Relaxed structures from a DFT study of these cases:
- HfCl4 adsorbed on a full inhibitor layer of pyridine (bound by pyridine + H* → C5H6N*; 1.4 per nm²) on amorphous TiO2 with 4.1 OH per nm²
- the reaction O-H* + HfCl4 → O-HfCl3* + HCl at a full inhibitor layer of pyridine (bound by pyridine + H* → C5H6N*; 1.4 per nm²) on amorphous TiO2 with 4.1 OH per nm²
- the reaction [C5H5N]H* + HfCl4 → [C5H5N]HfCl3* + HCl at a full inhibitor layer of pyridine (bound by pyridine + H* → C5H6N*; 1.4 per nm²) on amorphous TiO2 with 4.1 OH per nm²
- HfCl4 adsorbed on a full inhibitor layer of pyridine (bound by pyridine + H* → C5H6N*; 1.4 per nm²), less one molecule per cell, on amorphous TiO2 with 4.1 OH per nm²
- the reaction O-H* + HfCl4 → O-HfCl3* + HCl at a full inhibitor layer of pyridine (bound by pyridine + H* → C5H6N*; 1.4 per nm²), less one molecule per cell, on amorphous TiO2 with 4.1 OH per nm²
- the reaction [C5H5N]H* + HfCl4 → [C5H5N]HfCl3* + HCl at a full inhibitor layer of pyridine (bound by pyridine + H* → C5H6N*; 1.4 per nm²), less one molecule per cell, on amorphous TiO2 with 4.1 OH per nm²

They can include metastable forms and reference structures, such as a clean host or a free molecule. Learned potentials proposed many of the starting structures, and made any amorphous part.

A slab (C10Cl3H15HfN2O75Ti36), relaxed in r2SCAN+rVV10 with the first 47 atoms held:
142
Lattice="13 0 0 -6.5 11.2583 0 0 0 30" pbc="T T F"
O 7.145 3.862 6
O -3.152 5.491 6.403
O 4.19 3.112 6.476
O 3.922 0.177 6.751
Ti 8.773 4.061 6.781
O -2.293 8.465 6.923
O 9.6 2.466 7.042
Ti 5.65 3.967 7.07
Ti -2.344 6.75 7.475
Ti 3.905 1.723 7.724
O 5.365 5.664 7.66
Ti -2.189 10.043 7.885
O -0.652 6.258 7.987
Ti 9.406 1.253 8.396
O 8.118 4.448 8.43
O 4.618 8.38 8.356
O 4.009 11.092 8.418
O 5.609 2.754 8.466
O 7.615 0.843 8.588
O 2.293 1.978 8.579
O -0.467 9.516 8.633
O -3.709 9.711 8.83
Ti 5.281 6.845 9.042
O 4.681 0.531 9.054
O -3.212 6.684 9.059
O 7.301 7.459 9.077
O 1.489 4.777 9.332
O 6.505 10.214 9.357
Ti 4.756 9.804 9.48
Ti 6.247 1.338 9.596
Ti 8.244 5.801 9.605
Ti 0.101 5.889 9.558
Ti -5.105 9.102 9.731
O 9.809 2.031 9.945
O 3.756 6.204 9.909
Ti 1.299 1.832 10.098
Ti 0.307 9.35 10.187
O 2.165 9.78 10.227
O -0.526 1.768 10.281
O 6.402 5.481 10.282
O 0.693 7.411 10.531
Ti 2.87 4.807 10.566
O -1.097 5.112 10.661
O 4.293 3.589 10.766
O 5.373 8.192 10.752
O -0.17 11.157 10.923
O 1.778 0.325 10.963
O 6.798 2.592 11.086
Ti 10.987 1.438 11.218
O 8.907 5.051 11.154
O -1.384 8.997 11.239
O 1.799 3.073 11.341
O 4.408 10.719 11.333
Ti 5.803 4.254 11.451
O -4.443 8.763 11.486
Ti -2.444 4.957 11.839
Ti 2.634 10.123 11.963
O 10.707 3.077 12.145
O 1.952 5.459 12.102
O 8.782 0.738 12.162
O 4.617 5.546 12.345
Ti 1.511 7.268 12.299
Ti 5.005 7.403 12.296
O 3.122 8.122 12.315
Ti -2.793 8.584 12.301
O 0.929 9.371 12.412
O -2.429 6.777 12.505
Ti 2.157 0.139 12.715
Ti 7.489 1.869 12.683
Ti -0.752 10.411 12.651
O -2.706 10.603 12.743
O 6.804 6.978 12.784
O 11.808 1.204 13.175
Ti 1.856 3.477 13.217
O 6.202 0.796 13.41
O 6.271 3.949 13.36
O 5.383 8.866 13.504
O -5.697 10.408 13.461
O 2.229 1.699 13.563
Ti 7.428 8.42 13.624
O -2.209 4.782 13.801
Ti -1.487 3.011 13.916
O 0.677 7 13.866
O -1.135 9.091 13.93
Ti 5.245 10.732 13.858
O 0.266 3.562 14.013
O -3.75 8.213 14
O 3.297 10.377 14.039
O 8.389 2.693 14.102
Ti 4.754 5.018 14.232
O 3.202 4.12 14.297
Ti -2.967 6.445 14.405
O 4.472 6.821 14.552
H 7.002 0.533 14.756
O 8.5 5.625 15.019
Ti 7.45 4.18 15.07
Ti -0.179 7.964 15.117
O 7.718 0.509 15.426
O 10.778 2.474 15.443
O 6.984 8.168 15.385
Ti 5.18 8.279 15.483
O 5.493 10.373 15.544
O -1.815 7.036 15.577
O 5.823 4.725 15.727
O 0.963 9.218 15.749
Ti 2.486 10.262 15.734
Ti 9.045 1.888 15.849
H -3.885 9.536 16.057
H -5.923 10.703 16.169
C -3.852 10.6 16.251
H -1.732 10.835 16.27
C 3.812 0.075 16.367
N -5.038 11.225 16.35
C 1.35 1.288 16.553
C 3.731 1.446 16.588
H 0.34 1.679 16.581
O 8.073 3.223 16.551
O 3.593 8.833 16.557
H 4.633 2.043 16.671
C 2.487 2.058 16.688
O 9.605 0.375 16.78
H 2.401 3.127 16.828
O 0.422 6.904 16.814
H 5.629 6.235 16.934
O 5.312 7.139 17.129
H -0.167 6.158 17.224
H 0.778 7.444 17.541
H -2.84 5.583 17.603
N -0.91 4.941 17.917
C -2.231 4.803 18.048
H 0.951 4.184 18.346
Hf 3.78 7.888 18.298
C -0.115 4.005 18.444
C 10.194 3.729 18.712
H 9.118 3.665 18.796
Cl 3.242 5.627 18.815
C -0.604 2.887 19.1
Cl 1.659 8.759 19.052
C 11.021 2.744 19.234
H 0.079 2.152 19.506
H 10.602 1.88 19.736
Cl 5.201 9.052 19.739

A slab (C10Cl3H15HfN2O75Ti36), relaxed in r2SCAN+rVV10 with the first 47 atoms held:
142
Lattice="13 0 0 -6.5 11.2583 0 0 0 30" pbc="T T F"
O 7.145 3.862 6
O -3.152 5.491 6.403
O 4.19 3.112 6.476
O 3.922 0.177 6.751
Ti 8.773 4.061 6.781
O -2.293 8.465 6.923
O 9.6 2.466 7.042
Ti 5.65 3.967 7.07
Ti -2.344 6.75 7.475
Ti 3.905 1.723 7.724
O 5.365 5.664 7.66
Ti -2.189 10.043 7.885
O -0.652 6.258 7.987
Ti 9.406 1.253 8.396
O 8.118 4.448 8.43
O 4.618 8.38 8.356
O 4.009 11.092 8.418
O 5.609 2.754 8.466
O 7.615 0.843 8.588
O 2.293 1.978 8.579
O -0.467 9.516 8.633
O -3.709 9.711 8.83
Ti 5.281 6.845 9.042
O 4.681 0.531 9.054
O -3.212 6.684 9.059
O 7.301 7.459 9.077
O 1.489 4.777 9.332
O 6.505 10.214 9.357
Ti 4.756 9.804 9.48
Ti 6.247 1.338 9.596
Ti 8.244 5.801 9.605
Ti 0.101 5.889 9.558
Ti -5.105 9.102 9.731
O 9.809 2.031 9.945
O 3.756 6.204 9.909
Ti 1.299 1.832 10.098
Ti 0.307 9.35 10.187
O 2.165 9.78 10.227
O -0.526 1.768 10.281
O 6.402 5.481 10.282
O 0.693 7.411 10.531
Ti 2.87 4.807 10.566
O -1.097 5.112 10.661
O 4.293 3.589 10.766
O 5.373 8.192 10.752
O -0.17 11.157 10.923
O 1.778 0.325 10.963
O 6.778 2.57 11.084
Ti 10.99 1.441 11.21
O 8.898 5.06 11.162
O 1.798 3.083 11.33
O -1.397 8.992 11.275
O 4.393 10.734 11.271
Ti 5.804 4.26 11.44
O -4.394 8.782 11.438
Ti -2.453 4.98 11.839
Ti 2.686 10.107 11.955
O 8.783 0.722 12.147
O 10.678 3.101 12.138
O 1.986 5.466 12.109
Ti 1.517 7.265 12.295
Ti -2.843 8.607 12.342
O 4.691 5.598 12.371
Ti 5.078 7.523 12.369
O 3.134 8.132 12.364
O 0.942 9.362 12.415
O -2.479 6.788 12.55
Ti 2.16 0.104 12.729
Ti 7.464 1.806 12.664
Ti -0.724 10.373 12.657
O -2.691 10.604 12.795
O 6.803 6.997 12.995
O 11.857 1.25 13.098
Ti 1.849 3.455 13.188
O 6.323 3.907 13.329
O 6.286 0.706 13.493
O 2.188 1.688 13.549
O 5.445 8.96 13.51
O -5.575 10.374 13.641
O -2.234 4.798 13.81
O 0.563 6.921 13.793
Ti -1.477 3.029 13.873
O -1.145 9.041 13.945
Ti 5.42 10.835 13.945
O 0.252 3.61 13.979
Ti 7.276 8.379 14.033
O 3.431 10.484 14.004
O 8.386 2.605 14.116
O -3.806 8.194 14.08
O 3.236 4.054 14.231
Ti 4.755 4.98 14.186
Ti -3.009 6.458 14.418
O 4.349 6.693 14.698
H 7.108 0.389 15.028
Ti 7.439 4.153 15.01
O 8.473 5.627 14.966
Ti -0.109 8.004 15.059
O 10.792 2.53 15.438
O 1.309 9.048 15.393
Ti 2.728 10.141 15.636
O 5.661 11.114 15.595
O 7.857 0.41 15.654
O 5.842 4.62 15.697
O -1.803 6.935 15.711
O 6.719 8.06 15.715
Ti 9.07 1.932 15.785
H 0.546 0.295 16.137
Ti 4.988 7.618 16.148
H -3.724 10.661 16.211
C 2.632 0.458 16.411
N 1.373 0.911 16.411
O 8.13 3.235 16.527
O 3.849 8.969 16.485
H 4.687 0.966 16.644
C 1.069 2.198 16.626
H 0.016 2.446 16.562
H 10.863 0.355 16.683
C 3.671 1.334 16.654
O 9.887 0.417 16.798
C 3.386 2.673 16.892
C 2.067 3.111 16.88
O 0.315 7.052 16.899
H 1.818 4.156 17.015
H 4.194 3.377 17.053
Cl -1.306 9.652 17.095
H 1.093 7.428 17.325
H 5.459 5.719 17.447
O 4.939 6.524 17.59
Hf -1.589 7.328 17.763
H 9.436 4.758 17.907
Cl -3.938 7.405 18.108
C 10.324 4.313 18.332
N -1.567 5.07 18.339
H 9.377 2.467 18.835
C 10.301 3.029 18.851
C -0.44 4.549 18.858
H 0.427 5.197 18.859
C 11.462 2.498 19.39
C -0.387 3.275 19.39
H 11.468 1.496 19.803
H 0.543 2.909 19.803
Cl -0.645 7.688 19.921

A slab (C5Cl4H11HfNO75Ti36), relaxed in r2SCAN+rVV10 with the first 47 atoms held:
133
Lattice="13 0 0 -6.5 11.2583 0 0 0 27.5" pbc="T T F"
O 7.145 3.862 6
O -3.152 5.491 6.403
O 4.19 3.112 6.476
O 3.922 0.177 6.751
Ti 8.773 4.061 6.781
O -2.293 8.465 6.923
O 9.6 2.466 7.042
Ti 5.65 3.967 7.069
Ti -2.344 6.75 7.476
Ti 3.905 1.723 7.724
O 5.365 5.664 7.66
Ti -2.189 10.043 7.885
O -0.652 6.258 7.987
Ti 9.406 1.253 8.396
O 8.118 4.448 8.43
O 4.618 8.38 8.356
O 4.009 11.092 8.418
O 5.609 2.754 8.466
O 7.615 0.843 8.588
O 2.293 1.978 8.579
O -0.467 9.516 8.633
O -3.709 9.711 8.83
Ti 5.281 6.845 9.042
O 4.681 0.531 9.054
O -3.212 6.684 9.059
O 7.301 7.459 9.077
O 1.489 4.777 9.332
O 6.505 10.214 9.357
Ti 4.756 9.804 9.48
Ti 6.247 1.338 9.596
Ti 8.244 5.801 9.605
Ti 0.101 5.889 9.558
Ti -5.105 9.102 9.731
O 9.809 2.031 9.945
O 3.756 6.204 9.909
Ti 1.299 1.832 10.098
Ti 0.307 9.35 10.187
O 2.165 9.78 10.227
O -0.526 1.768 10.281
O 6.402 5.481 10.282
O 0.693 7.411 10.531
Ti 2.87 4.807 10.566
O -1.097 5.112 10.661
O 4.293 3.589 10.766
O 5.373 8.192 10.752
O -0.17 11.157 10.923
O 1.778 0.325 10.963
O 6.775 2.566 11.076
Ti 10.993 1.443 11.212
O 8.891 5.045 11.156
O 1.807 3.08 11.343
O -1.375 8.985 11.298
O 4.387 10.734 11.274
Ti 5.807 4.259 11.444
O -4.388 8.784 11.431
Ti -2.46 4.963 11.833
Ti 2.68 10.154 11.958
O 8.765 0.736 12.148
O 10.668 3.084 12.145
O 1.97 5.517 12.105
Ti 1.536 7.299 12.255
O 3.135 8.128 12.343
Ti -2.849 8.588 12.338
O 4.694 5.583 12.377
Ti 5.093 7.508 12.369
O 0.943 9.337 12.435
O -2.484 6.778 12.524
Ti 2.163 0.07 12.724
Ti 7.446 1.846 12.689
Ti -0.72 10.381 12.652
O -2.677 10.588 12.795
O 6.82 6.989 12.961
O 11.913 1.253 13.074
Ti 1.868 3.376 13.211
O 6.334 3.866 13.313
O 6.282 0.716 13.489
O 5.448 8.941 13.51
O 2.159 1.626 13.6
O -5.57 10.339 13.612
O -2.219 4.786 13.79
O 0.458 6.873 13.8
Ti -1.45 3.018 13.869
Ti 5.435 10.832 13.933
O 0.274 3.688 13.964
Ti 7.283 8.357 14.022
O -1.108 9.085 14.014
O 3.443 10.492 13.985
O 8.379 2.591 14.149
H 0.441 5.938 14.068
O -3.792 8.202 14.06
O 3.234 4.019 14.224
Ti 4.76 4.948 14.2
Ti -3.015 6.436 14.403
O 4.375 6.662 14.7
O 8.449 5.628 14.924
H 7.143 0.406 15.032
Ti 7.455 4.134 15.039
Ti -0.187 8.147 15.257
O 10.797 2.472 15.382
O 1.32 9.07 15.396
Ti 2.778 10.147 15.638
O 5.694 11.114 15.571
O 7.872 0.411 15.681
O 5.832 4.568 15.688
O -1.806 6.882 15.651
O 6.741 8.04 15.704
Ti 9.089 1.936 15.836
H 0.59 0.18 16.232
Ti 5.017 7.587 16.16
H -3.985 10.063 16.255
O 3.899 8.973 16.437
C -3.86 11.122 16.447
N 1.525 0.605 16.498
O 8.156 3.254 16.547
C 3.868 0.46 16.649
H -1.742 11.105 16.605
C 1.544 1.922 16.75
Cl 0.799 6.264 16.744
O 9.899 0.4 16.815
H 10.877 0.362 16.767
H 0.583 2.424 16.753
C 3.92 1.826 16.909
C 2.744 2.565 16.97
O -0.873 8.733 17.013
H 4.874 2.319 17.059
H 2.746 3.629 17.17
H 5.548 5.761 17.644
O 5.007 6.56 17.629
H -0.238 9.144 17.611
Hf -1.575 6.787 17.762
Cl -1.93 4.461 17.989
Cl -3.789 7.557 18.047
Cl -0.608 7.415 19.816

A slab (C5Cl4H11HfNO75Ti36), relaxed in r2SCAN+rVV10 with the first 47 atoms held:
133
Lattice="13 0 0 -6.5 11.2583 0 0 0 27.5" pbc="T T F"
O 7.145 3.862 6
O -3.152 5.491 6.403
O 4.19 3.112 6.476
O 3.922 0.177 6.751
Ti 8.773 4.061 6.781
O -2.293 8.465 6.923
O 9.6 2.466 7.042
Ti 5.65 3.967 7.069
Ti -2.344 6.75 7.476
Ti 3.905 1.723 7.724
O 5.365 5.664 7.66
Ti -2.189 10.043 7.885
O -0.652 6.258 7.987
Ti 9.406 1.253 8.396
O 8.118 4.448 8.43
O 4.618 8.38 8.356
O 4.009 11.092 8.418
O 5.609 2.754 8.466
O 7.615 0.843 8.588
O 2.293 1.978 8.579
O -0.467 9.516 8.633
O -3.709 9.711 8.83
Ti 5.281 6.845 9.042
O 4.681 0.531 9.054
O -3.212 6.684 9.059
O 7.301 7.459 9.077
O 1.489 4.777 9.332
O 6.505 10.214 9.357
Ti 4.756 9.804 9.48
Ti 6.247 1.338 9.596
Ti 8.244 5.801 9.605
Ti 0.101 5.889 9.558
Ti -5.105 9.102 9.731
O 9.809 2.031 9.945
O 3.756 6.204 9.909
Ti 1.299 1.832 10.098
Ti 0.307 9.35 10.187
O 2.165 9.78 10.227
O -0.526 1.768 10.281
O 6.402 5.481 10.282
O 0.693 7.411 10.531
Ti 2.87 4.807 10.566
O -1.097 5.112 10.661
O 4.293 3.589 10.766
O 5.373 8.192 10.752
O -0.17 11.157 10.923
O 1.778 0.325 10.963
O 6.776 2.566 11.072
Ti 10.993 1.442 11.212
O 8.892 5.045 11.157
O 1.806 3.079 11.343
O -1.375 8.985 11.304
O 4.388 10.734 11.273
Ti 5.808 4.258 11.443
O -4.384 8.786 11.43
Ti -2.46 4.962 11.833
Ti 2.679 10.16 11.955
O 8.763 0.741 12.149
O 10.67 3.081 12.145
O 1.971 5.522 12.103
Ti 1.541 7.302 12.253
O 3.137 8.137 12.339
Ti -2.852 8.586 12.342
O 4.695 5.591 12.369
Ti 5.092 7.513 12.373
O 0.943 9.34 12.437
O -2.481 6.778 12.525
Ti 2.157 0.054 12.724
Ti 7.444 1.855 12.69
Ti -0.72 10.382 12.65
O -2.678 10.584 12.802
O 6.815 6.984 12.977
O 11.919 1.249 13.073
Ti 1.865 3.361 13.211
O 6.336 3.864 13.305
O 6.28 0.72 13.486
O 5.447 8.933 13.536
O 2.144 1.61 13.6
O -5.568 10.32 13.621
O -2.214 4.784 13.785
O 0.467 6.877 13.802
Ti -1.448 3.015 13.868
Ti 5.449 10.832 13.941
O 0.275 3.686 13.97
O -1.102 9.09 14.025
O 3.449 10.502 13.982
H 0.452 5.94 14.067
O -3.791 8.196 14.07
Ti 7.275 8.335 14.058
O 8.375 2.601 14.15
O 3.24 3.996 14.211
Ti 4.75 4.953 14.19
Ti -3.001 6.436 14.406
O 4.321 6.657 14.69
O 8.464 5.633 14.92
H 7.144 0.409 15.023
Ti 7.45 4.152 15.045
Ti -0.18 8.149 15.254
O 10.793 2.477 15.38
O 1.327 9.076 15.403
O -1.765 6.854 15.648
Ti 2.78 10.159 15.626
O 5.708 11.135 15.575
O 7.872 0.416 15.673
O 5.832 4.615 15.664
O 6.719 7.994 15.732
Ti 9.083 1.946 15.832
H 0.591 0.283 16.239
Ti 4.979 7.552 16.164
H -4.001 10.159 16.244
O 3.92 8.977 16.408
C -3.866 11.215 16.444
N 1.526 0.708 16.504
O 8.152 3.263 16.546
C 3.869 0.541 16.641
H -1.745 11.179 16.588
Cl 0.864 6.271 16.749
O 9.901 0.404 16.808
H 10.879 0.373 16.753
C 1.558 2.025 16.758
H 0.604 2.539 16.77
C 3.936 1.905 16.905
C 2.767 2.655 16.971
O -0.865 8.707 17.019
H 4.893 2.394 17.052
H 2.787 3.719 17.166
H -0.236 9.125 17.618
O 4.847 6.583 17.673
Hf -1.529 6.742 17.753
Cl -1.801 4.404 18.003
Cl -3.764 7.43 18.031
H 4.254 6.781 18.404
Cl -0.566 7.404 19.807

A slab (C5H11NO75Ti36), relaxed in r2SCAN+rVV10 with the first 47 atoms held:
128
Lattice="13 0 0 -6.5 11.2583 0 0 0 25" pbc="T T F"
O 7.145 3.862 6
O -3.152 5.491 6.403
O 4.19 3.112 6.476
O 3.922 0.177 6.751
Ti 8.773 4.061 6.781
O -2.293 8.465 6.923
O 9.6 2.466 7.042
Ti 5.65 3.967 7.069
Ti -2.344 6.75 7.476
Ti 3.905 1.723 7.724
O 5.365 5.664 7.66
Ti -2.189 10.043 7.885
O -0.652 6.258 7.987
Ti 9.406 1.253 8.396
O 8.118 4.448 8.43
O 4.618 8.38 8.356
O 4.009 11.092 8.418
O 5.609 2.754 8.466
O 7.615 0.843 8.588
O 2.293 1.978 8.579
O -0.467 9.516 8.633
O -3.709 9.711 8.83
Ti 5.281 6.845 9.042
O 4.681 0.531 9.054
O -3.212 6.684 9.059
O 7.301 7.459 9.077
O 1.489 4.777 9.332
O 6.505 10.214 9.357
Ti 4.756 9.804 9.48
Ti 6.247 1.338 9.596
Ti 8.244 5.801 9.605
Ti 0.101 5.889 9.558
Ti -5.105 9.102 9.731
O 9.809 2.031 9.945
O 3.756 6.204 9.909
Ti 1.299 1.832 10.098
Ti 0.307 9.35 10.187
O 2.165 9.78 10.227
O -0.526 1.768 10.281
O 6.402 5.481 10.282
O 0.693 7.411 10.531
Ti 2.87 4.807 10.566
O -1.097 5.112 10.661
O 4.293 3.589 10.766
O 5.373 8.192 10.752
O -0.17 11.157 10.923
O 1.778 0.325 10.963
O 6.782 2.575 11.064
Ti 10.991 1.428 11.206
O 8.893 5.048 11.158
O 1.804 3.08 11.344
O -1.369 8.981 11.322
O 4.388 10.725 11.272
Ti 5.811 4.26 11.442
O -4.405 8.735 11.428
Ti -2.457 4.95 11.83
Ti 2.674 10.14 11.968
O 10.673 3.067 12.143
O 1.958 5.508 12.11
O 8.765 0.724 12.152
Ti 1.517 7.301 12.292
Ti -2.865 8.572 12.324
O 4.695 5.578 12.378
Ti 5.095 7.501 12.37
O 3.13 8.111 12.356
O 0.938 9.347 12.438
O -2.444 6.771 12.525
Ti -0.738 10.412 12.64
Ti 2.161 0.097 12.725
Ti 7.455 1.855 12.673
O -2.701 10.584 12.751
O 6.832 6.969 12.96
O 11.911 1.232 13.075
Ti 1.876 3.413 13.208
O 6.363 3.884 13.311
O 6.253 0.766 13.459
O 5.47 8.922 13.522
O 2.184 1.659 13.592
O -5.558 10.337 13.598
O -2.19 4.761 13.773
Ti -1.446 2.986 13.87
H 0.197 5.974 13.941
O 0.48 6.9 13.859
Ti 5.43 10.813 13.942
O 0.278 3.663 13.982
Ti 7.323 8.348 13.992
O 3.451 10.45 13.985
O 8.401 2.585 14.133
O -3.747 8.196 14.066
O -1.092 9.275 14.099
O 3.253 4.037 14.236
Ti 4.798 4.94 14.2
Ti -2.92 6.422 14.422
O 4.423 6.659 14.7
H 7.129 0.352 14.96
O 8.533 5.588 15.008
Ti 7.509 4.125 15.053
Ti -0.323 8.24 15.331
O 10.795 2.466 15.398
O 1.428 8.831 15.414
O -1.632 6.837 15.541
O 7.866 0.323 15.599
Ti 2.734 10.033 15.62
O 5.746 11.126 15.567
O 5.873 4.56 15.697
O 6.828 8.049 15.692
Ti 9.087 1.854 15.796
H -3.832 9.982 15.996
H 0.698 0.077 16.103
Ti 5.086 7.605 16.132
C -3.723 11.027 16.26
N 1.65 0.488 16.362
O 3.994 8.985 16.442
H -1.603 11.024 16.41
C 4.002 0.37 16.474
O 8.177 3.169 16.546
H 10.858 0.284 16.726
C 1.661 1.793 16.66
H 0.693 2.278 16.684
O 9.882 0.339 16.785
C 4.041 1.724 16.785
H 4.991 2.223 16.941
C 2.855 2.444 16.886
O -0.803 8.944 16.962
H 2.856 3.501 17.115
H 5.495 5.678 17.419
H -1.485 8.496 17.471
O 5.072 6.535 17.584

A slab (C5H11NO75Ti36), relaxed in r2SCAN+rVV10 with the first 47 atoms held:
128
Lattice="13 0 0 -6.5 11.2583 0 0 0 25" pbc="T T F"
O 7.145 3.862 6
O -3.152 5.491 6.403
O 4.19 3.112 6.476
O 3.922 0.177 6.751
Ti 8.773 4.061 6.781
O -2.293 8.465 6.923
O 9.6 2.466 7.042
Ti 5.65 3.967 7.069
Ti -2.344 6.75 7.476
Ti 3.905 1.723 7.724
O 5.365 5.664 7.66
Ti -2.189 10.043 7.885
O -0.652 6.258 7.987
Ti 9.406 1.253 8.396
O 8.118 4.448 8.43
O 4.618 8.38 8.356
O 4.009 11.092 8.418
O 5.609 2.754 8.466
O 7.615 0.843 8.588
O 2.293 1.978 8.579
O -0.467 9.516 8.633
O -3.709 9.711 8.83
Ti 5.281 6.845 9.042
O 4.681 0.531 9.054
O -3.212 6.684 9.059
O 7.301 7.459 9.077
O 1.489 4.777 9.332
O 6.505 10.214 9.357
Ti 4.756 9.804 9.48
Ti 6.247 1.338 9.596
Ti 8.244 5.801 9.605
Ti 0.101 5.889 9.558
Ti -5.105 9.102 9.731
O 9.809 2.031 9.945
O 3.756 6.204 9.909
Ti 1.299 1.832 10.098
Ti 0.307 9.35 10.187
O 2.165 9.78 10.227
O -0.526 1.768 10.281
O 6.402 5.481 10.282
O 0.693 7.411 10.531
Ti 2.87 4.807 10.566
O -1.097 5.112 10.661
O 4.293 3.589 10.766
O 5.373 8.192 10.752
O -0.17 11.157 10.923
O 1.778 0.325 10.963
O 6.781 2.571 11.063
Ti 10.991 1.432 11.208
O 8.896 5.052 11.16
O 1.805 3.08 11.344
O -1.374 8.984 11.307
O 4.387 10.728 11.274
Ti 5.812 4.257 11.44
O -4.392 8.738 11.426
Ti -2.455 4.955 11.835
Ti 2.67 10.149 11.967
O 10.676 3.071 12.144
O 1.959 5.506 12.11
O 8.761 0.732 12.151
Ti 1.52 7.301 12.292
Ti -2.854 8.576 12.332
O 4.701 5.574 12.38
Ti 5.093 7.499 12.37
O 3.13 8.111 12.355
O 0.936 9.354 12.441
O -2.437 6.772 12.534
Ti -0.741 10.416 12.627
Ti 2.153 0.096 12.726
Ti 7.446 1.86 12.68
O -2.701 10.6 12.744
O 6.83 6.969 12.962
O 11.9 1.232 13.08
Ti 1.871 3.414 13.207
O 6.372 3.868 13.307
O 6.254 0.759 13.466
O 5.461 8.916 13.524
O 2.168 1.659 13.591
O -5.568 10.333 13.597
O -2.199 4.76 13.781
Ti -1.452 2.988 13.874
O 0.51 6.924 13.873
Ti 5.419 10.806 13.937
O 0.273 3.665 13.982
H 0.23 5.998 13.965
Ti 7.315 8.345 14.001
O -1.133 9.225 14.042
O 3.434 10.44 13.98
O 8.405 2.575 14.141
O -3.758 8.189 14.068
O 3.257 4.029 14.229
Ti 4.799 4.935 14.198
Ti -2.922 6.428 14.429
O 4.414 6.649 14.701
H 7.123 0.345 14.974
O 8.536 5.585 15.013
Ti 7.516 4.12 15.057
Ti -0.37 8.268 15.338
O 10.796 2.457 15.406
O -1.621 6.846 15.541
O 1.402 8.828 15.479
O 7.855 0.316 15.618
Ti 2.726 10.019 15.619
O 5.717 11.106 15.566
O 5.878 4.557 15.693
O 6.811 8.035 15.697
Ti 9.089 1.847 15.801
H -3.844 10.061 16.043
H 0.646 0.096 16.135
Ti 5.073 7.588 16.139
C -3.769 11.115 16.279
N 1.583 0.539 16.389
O 3.98 8.969 16.446
H -1.652 11.192 16.365
C 3.936 0.507 16.457
O 8.179 3.162 16.552
H 10.846 0.26 16.733
C 1.551 1.848 16.674
H 0.567 2.298 16.706
O 9.87 0.319 16.793
C 3.933 1.864 16.756
H 4.867 2.4 16.882
C 2.725 2.541 16.879
O -0.87 9.116 16.892
H 2.693 3.599 17.1
H 5.491 5.669 17.447
H -0.219 9.479 17.497
O 5.05 6.519 17.592
